Relaxed crystal structures

BeTiGeO5 (Pnma), relaxed in r2SCAN:
{"group": "Pnma", "cell": {"a": 11.943, "b": 2.925, "c": 9.012}, "sites": [["Ti", "4c", 0.896, 0.25, 0.9602], ["Ge", "4c", 0.3954, 0.75, 0.0282], ["Be", "4c", 0.2543, 0.25, 0.2635], ["O", "4c", 0.7474, 0.25, 0.0663], ["O", "4c", 0.9457, 0.75, 0.0875], ["O", "4c", 0.1479, 0.25, 0.1671], ["O", "4c", 0.3584, 0.25, 0.1587], ["O", "4c", 0.5513, 0.75, 0.0892]]}

Al2TiO5 (Pnma), relaxed in r2SCAN:
{"group": "Pnma", "cell": {"a": 7.883, "b": 2.952, "c": 14.244}, "sites": [["Ti", "4c", 0.1228, 0.75, 0.8455], ["Al", "4c", 0.1267, 0.75, 0.4452], ["Al", "4c", 0.2456, 0.25, 0.6453], ["O", "4c", 0.1301, 0.25, 0.7514], ["O", "4c", 0.1345, 0.25, 0.9318], ["O", "4c", 0.1342, 0.25, 0.1442], ["O", "4c", 0.1366, 0.25, 0.3666], ["O", "4c", 0.114, 0.25, 0.5423]]}

Ga2TiO5 (Pnma), relaxed in r2SCAN:
{"group": "Pnma", "cell": {"a": 8.185, "b": 3.01, "c": 14.509}, "sites": [["Ti", "4c", 0.1153, 0.75, 0.8481], ["Ga", "4c", 0.1285, 0.75, 0.444], ["Ga", "4c", 0.2439, 0.25, 0.6489], ["O", "4c", 0.1247, 0.25, 0.7556], ["O", "4c", 0.1247, 0.25, 0.9301], ["O", "4c", 0.129, 0.25, 0.1461], ["O", "4c", 0.1468, 0.25, 0.3638], ["O", "4c", 0.1142, 0.25, 0.5427]]}

Al2TaO4N (Pnma), relaxed in r2SCAN:
{"group": "Pnma", "cell": {"a": 9.601, "b": 3.722, "c": 9.615}, "sites": [["Al", "4c", 0.2413, 0.25, 0.9395], ["Ta", "4c", 0.5572, 0.25, 0.8825], ["Al", "4c", 0.9332, 0.25, 0.9014], ["O", "4c", 0.2592, 0.25, 0.4977], ["O", "4c", 0.1082, 0.25, 0.8065], ["O", "4c", 0.3745, 0.25, 0.79], ["O", "4c", 0.072, 0.25, 0.0611], ["N", "4c", 0.4144, 0.25, 0.0539]]}

ScAlTiO5 (Pnma), relaxed in r2SCAN:
{"group": "Pnma", "cell": {"a": 10.053, "b": 3.698, "c": 9.735}, "sites": [["Sc", "4c", 0.2481, 0.25, 0.95], ["Ti", "4c", 0.5559, 0.25, 0.8745], ["Al", "4c", 0.9419, 0.25, 0.8938], ["O", "4c", 0.2544, 0.25, 0.5368], ["O", "4c", 0.1115, 0.25, 0.7993], ["O", "4c", 0.3881, 0.25, 0.793], ["O", "4c", 0.0581, 0.25, 0.063], ["O", "4c", 0.4356, 0.25, 0.0633]]}
